Tetragonal TiVC from first principles

This crystal was modelled from TiVN (P4/nmm; itself a constructed crystal) by replacing N by C.

Method
Our DFT code relaxed the cell in r2SCAN, with our DFT code's soft PAW datasets, plane waves to 500 eV, Gaussian smearing of 0.1 eV. A copy was also relaxed with the hybrid HSE06 (our DFT code).

Computing times, on virtual CPUs of a shared AMD EPYC server
Method | k-points | One run
r2SCAN (our DFT code) | 12×12×5 | 30 s on 1 CPU
SCAN (VASP) | 12×12×5 | not given
HSE06 (our DFT code) | 10×10×4 | 3.4 min on 2 CPUs
PBEsol+DMFT (w2dynamics) | 16×16×6 | not given
One run is the wall time to compute the 6-atom cell from scratch, at fixed geometry with those k-points, plus any analysis of its bands, orbitals and charges, which differs between methods. DMFT's k-points and times are for primitive cells, which can have fewer atoms, and one run covers its bands and all the iterations of its loop.

The formation energy's elemental references include diamond-cubic C. The plasma energy is the unscreened one, from the bands' slopes on the Fermi surface, which was sampled on a fine grid of its own, and not on the k-mesh. It is not the plasmon's energy, which is shifted by transitions between bands. Among metals that have been measured, Drude fits to optical data mostly come within 10% of such values for simple and noble metals. They are up to about 40% lower for transition metals and their compounds, and lower still for strongly correlated ones. The mean over directions is a root mean square. The product ρλ of resistivity and mean free path follows from the Fermi surface alone, which was sampled on a fine grid of its own, and not on the k-mesh. It assumes one mean free path λ for all electrons, and gives neither ρ nor λ by itself. The smaller it is, the less resistivity a thin film's or wire's surfaces add. As a guide to real films it is rough: among metals that have been measured, fits to resistivity against thickness match it for some, and are larger for most, at times tenfold. The mean over directions is a harmonic one. HSE06 tends to make a metal's bands too wide and its moments too large, so a GGA is often nearer to measurement.

Properties
Method | Formation energy (eV/atom) | Volume per atom (Å³) | Drude plasma energy (mean over directions), in eV | Resistivity times mean free path, ρλ (mean over directions), in 10⁻¹⁶ Ω m²
r2SCAN | −0.679 | 11.62 | 4.23 | 9.5
HSE06 | −0.689 | 11.41 | n/a | n/a

It has no band gap in r2SCAN, and the states at the Fermi level are mainly V d and Ti d. It has none in HSE06 either. Dynamical mean-field theory (PBEsol+DMFT in w2dynamics; U = 4.6 eV and J = 0.57 eV on Ti d; U = 5.8 eV and J = 0.64 eV on V d) describes the paramagnet at 600 K. Such results depend on U and J. The paramagnet is a Fermi liquid. It has a mass enhancement of 1.4 and no large unscreened d moment.

Stability
At 0 K, PBEsol in the program Quantum ESPRESSO finds no imaginary vibration at the zone centre.

Structure
{"space_group": "P4/nmm (No. 129, origin choice 1)", "abc_angstrom": [3.077, 3.077, 7.362], "angles": [90, 90, 90], "sites": [["C", "2c", 0, 0.5, 0.1482], ["Ti", "2c", 0.5, 0, 0.14], ["V", "2c", 0, 0.5, 0.4151]]}